Relaxed point defects in SrZnAsF (R-3m)

Each is one defect in a periodic cell, named by the atoms that it adds and removes. Nearby atoms may have rearranged, and its site needn't be the most stable one. Unless it was free, the lattice is the bulk crystal's, which may come from another functional.

Sr in place of one As atom (As13F14Sr15Zn14, charge +1), loosely relaxed in r2SCAN+rVV10:
56
Lattice="8.2962 7.1847 0 -2.074 10.777 0 0 4.7898 10.6461" pbc="T T T"
F -0.058 4.844 0.739
F 2.104 8.324 0.705
F 4.131 4.744 0.816
F 6.279 8.33 0.773
F 4.093 11.94 0.81
F 6.199 15.585 0.76
F -0.305 11.771 1.056
Sr -0.096 2.55 1.488
Sr 0.078 9.366 1.483
Sr 2.078 5.995 1.641
Sr 4.188 9.525 1.611
Sr 4.126 16.719 1.644
Sr 2.039 13.136 1.669
Sr 6.166 13.167 1.654
As 1.993 3.665 3.606
As -0.066 7.244 3.635
As 4.234 7.19 3.639
As 6.315 10.637 3.619
As 2.179 10.657 3.605
As 4.093 14.332 3.666
Sr -0.629 11.519 4.091
Zn -0.073 4.862 4.323
Zn 2.097 8.286 4.333
Zn 4.315 11.822 4.323
Zn 2.014 15.645 4.3
Zn 6.097 15.796 4.301
Zn 6.455 8.062 4.428
Zn 1.985 13.075 5.007
Zn -0.112 7.169 6.174
Zn 4.058 7.189 6.206
Zn 1.943 10.675 6.219
Zn 6.17 10.715 6.175
Zn -0.168 14.344 6.199
Zn 4.081 14.375 6.254
Zn 5.929 17.917 6.407
As -0.126 4.777 6.937
As 1.963 8.31 6.944
As 4.054 11.91 6.895
As 1.959 15.538 6.913
As 6.116 15.549 6.928
As -0.169 11.927 6.998
As 3.982 19.17 7.049
Sr 1.954 5.931 8.931
Sr -0.097 9.578 8.919
Sr 2.024 13.121 8.875
Sr 6.126 13.12 8.919
Sr 4.006 9.539 8.998
Sr 4.026 16.722 8.99
Sr 6.098 20.347 8.95
F -0.067 7.186 9.735
F -0.029 14.335 9.731
F 1.997 10.752 9.794
F 6.107 10.76 9.813
F 4.1 14.329 9.778
F 6.105 17.939 9.83
F 1.883 17.864 9.868

Sr in place of one As atom (As13F14Sr15Zn14, charge +3), loosely relaxed in r2SCAN+rVV10:
56
Lattice="8.2962 7.1847 0 -2.074 10.777 0 0 4.7898 10.6461" pbc="T T T"
F 4.122 4.713 0.755
F 0.009 4.805 0.786
F 2.119 8.354 0.815
F 0.004 11.917 0.822
F 4.182 11.945 0.809
F 6.236 15.65 0.805
F 6.508 8.238 1.004
Sr 4.048 16.623 1.429
Sr 0.135 2.525 1.486
Sr 2.067 5.944 1.641
Sr 0.065 9.534 1.623
Sr 4.167 9.56 1.577
Sr 2.11 13.14 1.631
Sr 6.206 13.215 1.616
As -0.04 7.127 3.61
As 4.103 7.149 3.613
As 6.123 10.83 3.648
As 4.193 14.628 3.645
As 2.128 10.796 3.665
As -0.028 14.167 3.67
Sr 6.907 7.97 4.078
Zn 1.969 8.252 4.326
Zn 0.056 4.724 4.44
Zn 4.178 12.285 4.379
Zn 2.007 15.511 4.438
Zn 6.419 15.804 4.439
Zn -0.087 11.684 4.461
Zn 4.217 9.548 4.903
Zn 0.084 7.111 6.211
Zn 0.101 14.32 6.228
Zn 4.252 14.392 6.22
Zn 4.299 7.072 6.253
Zn 6.39 10.733 6.269
Zn 2.147 10.79 6.292
Zn 6.508 17.807 6.369
As 2.191 8.326 6.894
As 4.271 11.93 6.92
As 0.122 4.742 6.984
As 0.118 11.945 7.014
As 2.168 15.483 6.986
As 6.335 15.471 6.993
As 4.308 19.069 6.969
Sr 4.189 9.495 8.914
Sr 2.178 5.921 8.961
Sr 0.095 9.56 8.962
Sr 2.183 13.113 8.992
Sr 6.346 13.105 8.973
Sr 4.233 16.713 8.99
Sr 6.324 20.324 8.975
F 6.234 10.725 9.702
F 0.097 7.17 9.751
F 2.153 10.727 9.806
F 0.092 14.32 9.813
F 4.301 14.275 9.815
F 2.127 17.906 9.804
F 6.276 17.955 9.819

Sr in place of one As atom (As13F14Sr15Zn14, charge +5), loosely relaxed in r2SCAN+rVV10:
56
Lattice="8.2962 7.1847 0 -2.074 10.777 0 0 4.7898 10.6461" pbc="T T T"
F 4.118 4.731 0.746
F -0.005 4.811 0.782
F 6.354 8.299 0.836
F 2.147 8.382 0.804
F 4.18 12.005 0.775
F 6.219 15.764 0.846
F -0.111 11.902 0.864
Sr 6.074 5.924 1.373
Sr 6.222 13.246 1.505
Sr -0.012 2.486 1.552
Sr 2.085 5.965 1.564
Sr 0.116 9.525 1.571
Sr 4.214 9.609 1.564
Sr 2.043 13.103 1.569
As 2.027 3.532 3.574
As 0.076 7.116 3.57
As 4.094 7.195 3.586
As 2.084 10.724 3.592
As 6.225 10.9 3.568
As 4.093 14.382 3.552
Zn 4.101 11.991 4.343
Zn 0.052 4.738 4.427
Zn 2.021 8.382 4.43
Zn 1.924 15.497 4.374
Zn 5.373 8.995 4.646
Zn 0.478 12.195 4.553
Zn 6.295 14.543 4.615
Sr 4.62 17.064 4.788
Zn 0.156 7.213 6.235
Zn 2.205 10.768 6.216
Zn 6.369 10.942 6.24
Zn 0.043 14.479 6.225
Zn 4.085 7.214 6.343
Zn 4.143 14.306 6.331
Zn 6.457 18.13 6.762
As 4.241 11.971 6.924
As 2.155 15.61 6.921
As 6.312 15.626 6.896
As 4.245 19.233 6.906
As 0.097 4.863 6.977
As 2.112 8.427 6.979
As 0.171 12.074 6.968
Sr 4.157 9.576 8.932
Sr 2.106 5.999 9.013
Sr 0.107 9.606 8.995
Sr 2.193 13.194 8.998
Sr 6.292 13.212 8.957
Sr 4.164 16.789 8.998
Sr 6.312 20.5 8.999
F 6.218 10.788 9.666
F 6.261 18.062 9.681
F 0.032 7.242 9.773
F 2.128 10.804 9.77
F 0.112 14.379 9.787
F 4.253 14.405 9.77
F 2.087 17.944 9.767

Sr in place of one As atom (As13F14Sr15Zn14, charge -1), loosely relaxed in r2SCAN+rVV10:
56
Lattice="8.2962 7.1847 0 -2.074 10.777 0 0 4.7898 10.6461" pbc="T T T"
F 6.244 8.413 0.683
F -0.042 11.959 0.739
F 4.082 4.724 0.806
F 0.007 4.833 0.782
F 2.082 8.429 0.783
F 4.166 11.981 0.839
F 6.25 15.54 0.751
Sr 0.002 2.429 1.52
Sr -0.019 9.599 1.506
Sr 4.13 16.618 1.516
Sr 2.11 6.023 1.684
Sr 4.262 9.554 1.664
Sr 2.008 13.085 1.683
Sr 6.251 13.178 1.719
As 2.03 3.612 3.621
As 4.463 7.138 3.623
As 0.098 7.28 3.597
As 2.213 10.699 3.605
As 4.046 14.234 3.625
Zn 5.517 18.218 3.607
As 6.335 10.735 3.669
Zn 2.353 8.278 4.211
Zn 0.001 4.925 4.272
Zn 2.03 15.56 4.333
Zn 4.26 11.87 4.362
Zn 5.188 16.063 4.602
Zn -1.593 12.798 4.728
Sr -0.332 9.949 4.88
Zn 4.157 7.295 6.137
Zn -0.088 7.118 6.175
Zn 6.215 10.678 6.174
Zn 2.166 10.963 6.205
Zn 0.077 14.407 6.248
Zn 5.607 18.108 6.151
Zn 4.114 14.321 6.269
As -0.005 4.754 6.926
As 1.982 8.439 6.868
As 2.093 15.633 6.943
As 0.022 12.046 7.037
As 4.197 11.98 6.998
As 6.173 15.581 7.024
As 5.991 8.467 7.252
Sr 2.047 6.023 8.871
Sr 6.227 13.173 8.919
Sr 6.18 20.349 8.937
Sr -0.05 9.649 8.961
Sr 3.993 9.6 9.022
Sr 2.088 13.229 8.957
Sr 4.113 16.79 9.037
F 0.015 7.237 9.722
F 2.019 10.837 9.848
F 6.163 10.797 9.768
F -0.01 14.417 9.753
F 4.144 14.386 9.822
F 1.975 17.923 9.858
F 6.201 17.957 9.864

Sr in place of one As atom (As13F14Sr15Zn14, charge +2, atomic moments summing to 0.5 μB), loosely relaxed in r2SCAN+rVV10:
56
Lattice="8.2962 7.1847 0 -2.074 10.777 0 0 4.7898 10.6461" pbc="T T T"
F 4.123 4.7 0.735
F 0.036 4.812 0.764
F 2.118 8.371 0.816
F 0.013 11.936 0.793
F 4.186 11.942 0.82
F 6.24 15.663 0.805
F 6.52 8.215 1.029
Sr 0.131 2.529 1.5
Sr 4.039 16.606 1.458
Sr 2.067 5.954 1.644
Sr 0.06 9.564 1.628
Sr 4.165 9.563 1.646
Sr 2.112 13.136 1.637
Sr 6.231 13.221 1.63
As 4.083 7.096 3.616
As -0.023 7.185 3.619
As 6.213 10.859 3.612
As 4.215 14.587 3.64
As 2.101 10.809 3.674
As -0.03 14.189 3.656
Sr 6.872 8.006 4.097
Zn 2.001 8.302 4.313
Zn 4.209 12.231 4.347
Zn 0.054 4.769 4.393
Zn -0.142 11.702 4.406
Zn 2.018 15.482 4.388
Zn 6.414 15.821 4.44
Zn 4.261 9.56 5.037
Zn 0.079 7.113 6.21
Zn 4.282 7.07 6.233
Zn 0.088 14.317 6.206
Zn 4.244 14.377 6.216
Zn 6.391 10.714 6.257
Zn 2.121 10.778 6.279
Zn 6.496 17.803 6.381
As 2.17 8.318 6.91
As 4.263 11.928 6.909
As 0.114 4.736 6.968
As 0.107 11.951 7.001
As 2.159 15.474 6.976
As 6.323 15.465 7.001
As 4.319 19.038 7.004
Sr 2.169 5.924 8.939
Sr 4.19 9.489 8.897
Sr 0.097 9.56 8.949
Sr 2.181 13.116 8.986
Sr 6.342 13.094 8.975
Sr 4.228 16.693 9.003
Sr 6.322 20.322 8.974
F 6.229 10.722 9.72
F 0.078 7.165 9.758
F 2.159 10.738 9.8
F 0.09 14.324 9.809
F 2.132 17.894 9.802
F 6.282 17.949 9.833
F 4.307 14.26 9.858

Sr in place of one As atom (As13F14Sr15Zn14, charge +4, atomic moments summing to 0.3 μB), loosely relaxed in r2SCAN+rVV10:
56
Lattice="8.2962 7.1847 0 -2.074 10.777 0 0 4.7898 10.6461" pbc="T T T"
F 0.004 4.773 0.801
F 4.153 4.759 0.757
F 6.279 8.343 0.801
F 2.109 8.384 0.827
F -0.048 11.944 0.833
F 4.179 12.01 0.777
F 6.218 15.682 0.806
Sr 6.136 5.959 1.381
Sr 6.24 13.226 1.513
Sr -0.012 2.403 1.622
Sr 2.086 5.948 1.584
Sr 0.04 9.568 1.63
Sr 4.171 9.616 1.578
Sr 2.056 13.122 1.586
As 2.058 3.515 3.601
As 0.095 7.101 3.572
As 4.126 7.179 3.591
As 2.055 10.75 3.618
As 6.187 10.93 3.581
As 4.107 14.393 3.562
Zn 0.068 4.728 4.398
Zn 2.057 8.393 4.393
Zn 0.117 11.989 4.444
Zn 4.061 12.017 4.374
Zn 1.958 15.494 4.404
Zn 5.39 9 4.633
Zn 6.317 14.543 4.618
Sr 4.751 17.128 4.666
Zn 0.184 7.212 6.227
Zn 2.194 10.801 6.195
Zn 6.359 10.962 6.238
Zn 0.053 14.453 6.201
Zn 4.118 7.2 6.325
Zn 4.145 14.343 6.326
Zn 6.48 18.137 6.723
As 4.235 11.997 6.948
As 2.145 15.605 6.948
As 6.325 15.631 6.894
As 4.252 19.235 6.899
As 0.105 4.861 6.968
As 2.14 8.437 6.966
As 0.186 12.074 6.964
Sr 4.172 9.59 8.934
Sr 2.112 6.011 9.008
Sr 0.11 9.586 9.009
Sr 2.168 13.201 9.027
Sr 6.29 13.224 8.954
Sr 4.174 16.798 8.99
Sr 6.323 20.482 8.982
F 6.24 10.799 9.668
F 6.272 18.033 9.701
F 0.034 7.217 9.802
F 2.129 10.796 9.786
F 0.086 14.395 9.814
F 4.226 14.418 9.776
F 2.104 17.968 9.772

Zn in place of one F atom (As14F13Sr14Zn15, charge -1, atomic moments summing to 0.7 μB), loosely relaxed in r2SCAN+rVV10:
56
Lattice="8.2962 7.1847 0 -2.074 10.777 0 0 4.7898 10.6461" pbc="T T T"
F 0.292 4.608 0.836
F 4.166 4.78 0.812
F 2.085 8.381 0.819
F 6.208 8.366 0.814
F 3.9 11.873 0.821
F 0.001 11.974 0.792
F 6.209 15.806 0.834
Sr 2.097 6.012 1.645
Sr 0.019 9.595 1.649
Sr 4.16 9.583 1.645
Sr 6.231 13.188 1.599
Sr -0.018 2.345 1.652
Sr 2.031 13.187 1.653
Sr 4.13 16.77 1.664
As 2.045 3.576 3.636
As -0.01 7.199 3.607
As 4.151 7.178 3.624
As 6.21 10.796 3.609
As 4.147 14.353 3.617
As 2.059 10.778 3.655
As 6.208 17.958 3.656
Zn -0.018 4.803 4.327
Zn 2.078 8.365 4.329
Zn 2.051 15.531 4.331
Zn 6.21 8.395 4.392
Zn -0.024 11.948 4.428
Zn 4.13 11.96 4.38
Zn 6.204 15.555 4.398
Zn 4.229 7.162 6.195
Zn 0.01 7.269 6.193
Zn 2.07 10.809 6.237
Zn 6.212 10.786 6.205
Zn -0.055 14.345 6.199
Zn 4.185 14.376 6.215
Zn 6.217 17.978 6.251
As -0.033 4.87 6.896
As 2.162 8.367 6.895
As 2.04 15.5 6.899
As -0.049 11.943 7.012
As 4.147 11.983 6.972
As 6.227 15.617 6.984
As 4.186 19.157 6.974
Sr 2.08 5.983 8.895
Sr 0.328 9.38 9.043
Sr 4.273 9.559 8.971
Sr 1.98 13.075 8.988
Sr 6.172 13.301 8.988
Sr 3.863 16.602 9.018
Sr 6.208 20.731 9.023
Zn 6.271 17.971 9.336
F 0.057 7.031 9.809
F 2.254 10.74 9.815
F 6.164 10.934 9.822
F 4.023 14.257 9.813
F 0.065 14.492 9.812
F 1.941 17.979 9.802

Zn in place of one F atom (As14F13Sr14Zn15, charge -3), loosely relaxed in r2SCAN+rVV10:
56
Lattice="8.2962 7.1847 0 -2.074 10.777 0 0 4.7898 10.6461" pbc="T T T"
F 2.303 11.014 0.167
F 1.777 3.829 0.257
F 4.245 4.917 0.814
F 2.083 8.327 0.821
F 6.217 8.364 0.804
F -0.186 11.941 0.831
F 6.276 15.849 0.922
Sr -0.068 2.583 1.472
Sr 2.057 5.978 1.529
Sr 4.161 9.787 1.461
Sr 1.865 13.26 1.454
Sr 0.147 9.671 1.596
Sr 4.174 16.849 1.654
Sr 6.197 13.541 2.055
As 4.133 7.32 3.542
As 2.008 3.676 3.636
As 2.094 10.921 3.634
As 6.222 18.098 3.642
As 0.046 7.339 3.749
As 6.208 10.886 3.654
As 4.045 14.522 3.721
Zn 2.127 8.516 4.344
Zn 1.952 15.699 4.326
Zn -0.025 4.881 4.406
Zn 6.209 8.484 4.377
Zn -0.008 12.049 4.399
Zn 4.143 12.08 4.385
Zn 6.192 15.741 4.49
Zn 4.227 7.195 6.146
Zn 2.102 10.82 6.202
Zn 6.231 10.782 6.213
Zn -0.045 14.342 6.197
Zn 0.033 7.194 6.306
Zn 4.179 14.417 6.286
Zn 6.253 18.007 6.29
As 2.181 8.367 6.894
As 2.016 15.552 6.88
As 0.002 4.762 7.005
As 0.024 11.957 6.981
As 4.163 12.004 6.96
As 4.176 19.148 6.981
As 6.249 15.629 7.056
Sr 2.107 5.967 9.021
Sr 0.365 9.473 8.977
Sr 4.23 9.644 8.983
Sr 1.996 13.24 8.995
Sr 6.23 13.22 8.988
Sr 3.837 16.66 8.987
Sr 6.221 20.228 9.139
F 0.029 6.993 9.678
F 2.27 10.947 9.709
F 4.11 14.131 9.701
F 1.961 18.127 9.661
F 6.26 10.836 9.813
F -0.062 14.381 9.779
Zn 6.24 16.919 10.513

Zn in place of one F atom (As14F13Sr14Zn15, charge -2, atomic moments summing to 0.3 μB), relaxed in r2SCAN+rVV10:
56
Lattice="8.2962 7.1847 0 -2.074 10.777 0 0 4.7898 10.6461" pbc="T T T"
F 2.296 11.013 0.159
F 1.788 3.83 0.265
F 4.269 4.911 0.811
F 2.072 8.32 0.827
F 6.217 8.395 0.796
F -0.189 11.935 0.829
F 6.267 15.78 0.88
Sr -0.038 2.561 1.498
Sr 4.113 9.761 1.483
Sr 1.861 13.257 1.465
Sr 2.085 5.967 1.551
Sr 0.134 9.668 1.6
Sr 4.179 16.866 1.652
Sr 6.205 13.572 2.07
As 4.145 7.316 3.549
As 2.017 3.667 3.649
As 2.083 10.925 3.641
As 6.203 10.893 3.641
As 6.234 18.085 3.636
As 0.05 7.331 3.748
As 4.048 14.528 3.723
Zn 2.134 8.516 4.34
Zn 1.956 15.695 4.329
Zn -0.02 4.876 4.396
Zn 6.226 8.479 4.359
Zn -0.01 12.045 4.403
Zn 4.133 12.086 4.382
Zn 6.196 15.731 4.495
Zn 4.22 7.191 6.141
Zn 2.099 10.82 6.203
Zn 6.222 10.796 6.219
Zn -0.045 14.338 6.203
Zn 0.025 7.211 6.306
Zn 4.175 14.428 6.288
Zn 6.255 18.007 6.261
As 2.183 8.368 6.89
As 2.006 15.554 6.878
As -0.001 4.771 6.999
As 0.019 11.954 7.008
As 4.155 12.013 6.958
As 4.171 19.15 6.967
As 6.243 15.637 7.072
Sr 2.103 5.978 9.026
Sr 0.402 9.468 8.973
Sr 4.212 9.657 8.978
Sr 6.228 13.205 8.972
Sr 2.016 13.262 8.996
Sr 3.803 16.663 8.954
Sr 6.217 20.271 9.066
F 0.008 7.028 9.684
F 2.254 10.963 9.725
F 4.136 14.181 9.706
F 1.978 18.141 9.671
F 6.273 10.826 9.808
F -0.074 14.372 9.777
Zn 6.244 16.797 10.576

Zn in place of one F atom (As14F13Sr14Zn15, charge -4, atomic moments summing to 0.3 μB), loosely relaxed in r2SCAN+rVV10:
56
Lattice="8.2962 7.1847 0 -2.074 10.777 0 0 4.7898 10.6461" pbc="T T T"
F 2.25 10.976 0.133
F 1.804 3.811 0.237
F 4.24 4.923 0.817
F 2.1 8.325 0.83
F 6.222 8.363 0.813
F -0.184 11.934 0.848
F 6.266 15.868 0.926
Sr 1.918 13.245 1.438
Sr -0.061 2.611 1.465
Sr 2.025 5.968 1.506
Sr 4.167 9.826 1.451
Sr 0.151 9.652 1.592
Sr 4.163 16.846 1.655
Sr 6.196 13.541 2.02
As 2.021 3.673 3.636
As 4.127 7.325 3.554
As 2.089 10.913 3.64
As 6.219 18.088 3.645
As 6.213 10.88 3.662
As 4.036 14.526 3.725
As 0.058 7.333 3.758
Zn 1.956 15.703 4.337
Zn -0.019 4.879 4.396
Zn 2.122 8.516 4.373
Zn 6.208 8.481 4.384
Zn -0.011 12.047 4.393
Zn 4.143 12.086 4.363
Zn 6.195 15.711 4.484
Zn 4.223 7.209 6.156
Zn 2.106 10.827 6.21
Zn 6.23 10.777 6.213
Zn -0.049 14.356 6.198
Zn 0.037 7.206 6.3
Zn 4.172 14.439 6.265
Zn 6.256 17.999 6.296
As 2.184 8.381 6.925
As 2.009 15.566 6.895
As -0.003 4.768 7.009
As 0.023 11.964 6.977
As 4.163 12.018 6.955
As 6.246 15.619 7.01
As 4.184 19.143 6.995
Sr 2.117 5.967 9.038
Sr 0.325 9.491 9.003
Sr 4.235 9.642 8.993
Sr 1.981 13.241 9.006
Sr 6.228 13.259 8.997
Sr 3.872 16.665 9.001
Sr 6.216 20.191 9.158
F 0.043 6.979 9.682
F 2.294 10.951 9.698
F 4.094 14.114 9.704
F 1.959 18.124 9.656
F 6.258 10.856 9.812
F -0.08 14.383 9.776
Zn 6.246 16.874 10.475

Zn in place of one As atom (As13F14Sr14Zn15, charge +3), relaxed in r2SCAN+rVV10:
56
Lattice="8.2962 7.1847 0 -2.074 10.777 0 0 4.7898 10.6461" pbc="T T T"
F -0.005 4.794 0.803
F 4.149 4.79 0.799
F 6.301 8.337 0.846
F 2.09 8.389 0.804
F -0.085 11.937 0.845
F 4.155 11.978 0.803
F 6.225 15.677 0.853
Sr -0.008 2.462 1.605
Sr 2.076 5.985 1.609
Sr 0.06 9.555 1.605
Sr 4.169 9.579 1.621
Sr 2.06 13.158 1.617
Sr 6.214 13.2 1.602
Sr 4.09 16.738 1.603
As 2.062 3.597 3.638
As 0.048 7.188 3.628
As 4.144 7.152 3.635
As 2.068 10.763 3.635
As 6.214 10.809 3.634
As 4.112 14.397 3.621
Zn 6.217 18.007 4.12
Zn 0.001 4.778 4.431
Zn 2.09 8.385 4.428
Zn 4.122 12.009 4.413
Zn 0.247 12.116 4.449
Zn 2.082 15.57 4.446
Zn 5.938 8.55 4.454
Zn 6.233 15.206 4.47
Zn 2.117 10.75 6.25
Zn 6.246 10.864 6.244
Zn 0.068 7.194 6.256
Zn 4.128 7.156 6.258
Zn -0.012 14.444 6.256
Zn 4.087 14.378 6.257
Zn 6.234 17.988 6.657
As 0.003 11.987 6.913
As 6.218 15.579 6.899
As 4.156 19.174 6.9
As 0 4.82 6.993
As 2.092 8.38 6.987
As 4.15 11.981 6.963
As 2.059 15.566 6.997
Sr 2.057 5.992 8.995
Sr 0.036 9.576 8.985
Sr 4.134 9.583 8.974
Sr 2.096 13.173 8.981
Sr 6.226 13.163 8.988
Sr 4.108 16.752 9.002
Sr 6.226 20.429 9.006
F -0.027 7.217 9.802
F 2.068 10.785 9.795
F 6.202 10.771 9.792
F 0.017 14.352 9.802
F 4.182 14.37 9.806
F 2.06 17.962 9.807
F 6.218 18.006 9.772

Zn in place of one As atom (As13F14Sr14Zn15, charge +2, atomic moments summing to 0.5 μB), relaxed in r2SCAN+rVV10:
56
Lattice="8.2962 7.1847 0 -2.074 10.777 0 0 4.7898 10.6461" pbc="T T T"
F -0.014 4.816 0.818
F 4.142 4.801 0.798
F 2.06 8.399 0.808
F 6.248 8.362 0.827
F -0.057 11.96 0.847
F 4.144 12.005 0.809
F 6.217 15.686 0.846
Sr -0.03 2.464 1.634
Sr 2.058 6.007 1.628
Sr 0.031 9.58 1.632
Sr 4.14 9.61 1.629
Sr 2.066 13.195 1.644
Sr 6.208 13.241 1.638
Sr 4.086 16.765 1.617
As 4.129 7.193 3.632
As 2.053 10.812 3.643
As 6.174 10.884 3.621
As 2.054 3.622 3.651
As 0.016 7.226 3.659
As 4.147 14.467 3.669
Zn 6.126 18.06 3.998
Zn 6.016 8.574 4.34
Zn -0.016 4.818 4.413
Zn 2.074 8.414 4.411
Zn 4.112 12.071 4.419
Zn 2.086 15.6 4.44
Zn 0.182 12.114 4.454
Zn 6.27 15.548 4.51
Zn 4.154 7.143 6.244
Zn 6.256 10.808 6.218
Zn 0.059 7.15 6.254
Zn 2.117 10.733 6.26
Zn 4.143 14.349 6.262
Zn 0.006 14.397 6.26
Zn 6.282 17.805 6.497
As 4.217 19.103 6.82
As -0.002 11.929 6.923
As 0.013 4.766 6.99
As 2.099 8.347 6.983
As 4.164 11.938 6.974
As 2.079 15.531 7
As 6.248 15.458 7.041
Sr 2.067 5.97 8.996
Sr 0.03 9.547 9
Sr 4.149 9.549 8.955
Sr 2.088 13.149 8.976
Sr 6.228 13.113 9.008
Sr 4.134 16.74 8.995
Sr 6.232 20.368 8.978
F -0.002 7.18 9.83
F 6.211 10.714 9.796
F 2.078 10.767 9.805
F 0.006 14.339 9.811
F 4.146 14.353 9.82
F 2.076 17.959 9.814
F 6.217 18 9.812

One interstitial Zn atom (As32F32Sr32Zn33, charge +2), relaxed in r2SCAN+rVV10:
129
Lattice="8.2962 -4.7898 -10.6461 0 9.5796 -10.6461 8.2962 4.7898 10.6461" pbc="T T T"
As 8.249 4.756 -17.66
Zn 10.249 5.915 -16.95
Zn 8.295 2.367 -16.893
Zn 6.197 5.998 -16.892
Zn 8.261 4.769 -15.064
As 8.298 2.4 -14.306
As 6.227 5.99 -14.304
As 10.388 6 -14.338
Sr 8.297 -0.002 -12.3
Sr 6.22 3.588 -12.302
Sr 10.368 3.577 -12.305
Sr 4.148 7.179 -12.303
Sr 8.285 7.184 -12.303
Sr 12.444 7.188 -12.293
F 8.295 -2.398 -11.458
F 6.229 1.193 -11.461
F 10.373 1.197 -11.458
F 4.148 4.793 -11.464
F 8.312 4.795 -11.476
F 12.444 4.8 -11.483
F 2.071 8.379 -11.458
F 6.224 8.379 -11.459
F 10.377 8.381 -11.482
F 14.511 8.381 -11.483
F 8.314 -0.009 -9.817
F 6.229 3.594 -9.832
F 10.374 3.591 -9.837
F 4.148 7.199 -9.819
F 8.296 7.187 -9.836
F 12.444 7.189 -9.842
Sr 8.286 -2.396 -8.989
Sr 6.219 1.198 -8.991
Sr 10.369 1.21 -8.99
Sr 4.147 4.783 -8.995
Sr 8.296 4.79 -8.994
Sr 12.444 4.807 -9.003
Sr 2.067 8.372 -8.991
Sr 6.228 8.371 -8.991
Sr 10.38 8.381 -9.002
Sr 14.508 8.382 -9.002
As 6.226 -1.202 -6.988
As 10.389 -1.213 -6.955
As 4.146 2.387 -6.992
As 8.297 2.39 -6.987
As 12.443 2.458 -7.012
As 2.074 5.981 -6.986
As 6.219 5.982 -6.987
As 10.369 5.987 -6.993
As 14.518 5.987 -6.992
As 8.342 9.546 -7.013
As 12.443 9.579 -6.991
As 4.148 9.588 -6.947
Zn 4.143 0.006 -6.254
Zn 12.439 0.148 -6.31
Zn 6.342 10.702 -6.305
Zn 8.259 0.019 -6.22
Zn 2.082 3.575 -6.248
Zn 6.208 3.577 -6.248
Zn 10.344 3.61 -6.247
Zn 14.542 3.611 -6.246
Zn 4.146 7.131 -6.22
Zn 8.295 7.156 -6.247
Zn 12.442 7.185 -6.249
Zn 10.393 10.788 -6.246
Zn 6.199 -1.211 -4.402
Zn 4.148 2.392 -4.402
Zn 8.296 2.423 -4.399
Zn 12.445 2.45 -4.419
Zn 2.049 5.969 -4.4
Zn 6.247 5.97 -4.4
Zn 10.381 6.002 -4.399
Zn 14.508 6.003 -4.399
Zn 8.333 9.56 -4.419
Zn 12.447 9.57 -4.396
Zn 10.264 -1.133 -4.32
Zn 4.149 9.451 -4.319
As 4.147 -0.001 -3.66
As 12.444 -0.003 -3.699
As 2.075 3.591 -3.655
As 6.219 3.592 -3.656
As 10.371 3.598 -3.661
As 14.518 3.599 -3.661
As 8.294 7.191 -3.66
As 12.444 7.191 -3.657
As 6.205 10.79 -3.692
As 10.367 10.778 -3.659
As 8.253 0.031 -3.634
As 4.148 7.126 -3.636
Sr 10.361 1.209 -1.656
Sr 14.524 1.209 -1.656
Sr 8.294 4.787 -1.653
Sr 12.443 4.796 -1.653
Sr 6.224 8.367 -1.658
Sr 10.372 8.378 -1.656
Sr 8.308 11.973 -1.658
Sr 2.082 1.196 -1.649
Sr 6.212 1.196 -1.649
Sr 4.147 4.773 -1.648
F 4.146 2.39 -0.815
F 8.294 2.391 -0.812
F 12.442 2.382 -0.828
F 6.217 5.987 -0.812
F 10.36 5.983 -0.815
F 8.279 9.585 -0.83
F 2.08 1.197 0.831
F 6.214 1.197 0.831
F 10.366 1.2 0.811
F 14.521 1.2 0.811
F 4.146 4.778 0.831
F 8.275 4.78 0.83
F 12.443 4.785 0.816
F 6.218 8.38 0.81
F 10.362 8.384 0.814
F 8.296 11.977 0.81
Sr 4.146 2.39 1.632
Sr 8.303 2.392 1.657
Sr 12.443 2.4 1.655
Sr 6.22 6 1.656
Sr 10.37 5.988 1.655
Sr 8.295 9.58 1.652
As 6.197 3.576 3.694
As 10.361 3.589 3.657
As 8.291 7.178 3.658
Zn 8.327 4.808 4.428
Zn 4.149 2.397 5.244
Zn 10.393 3.578 6.245
Zn 8.296 7.212 6.247
Zn 6.327 3.657 6.326
As 8.338 4.82 7.014
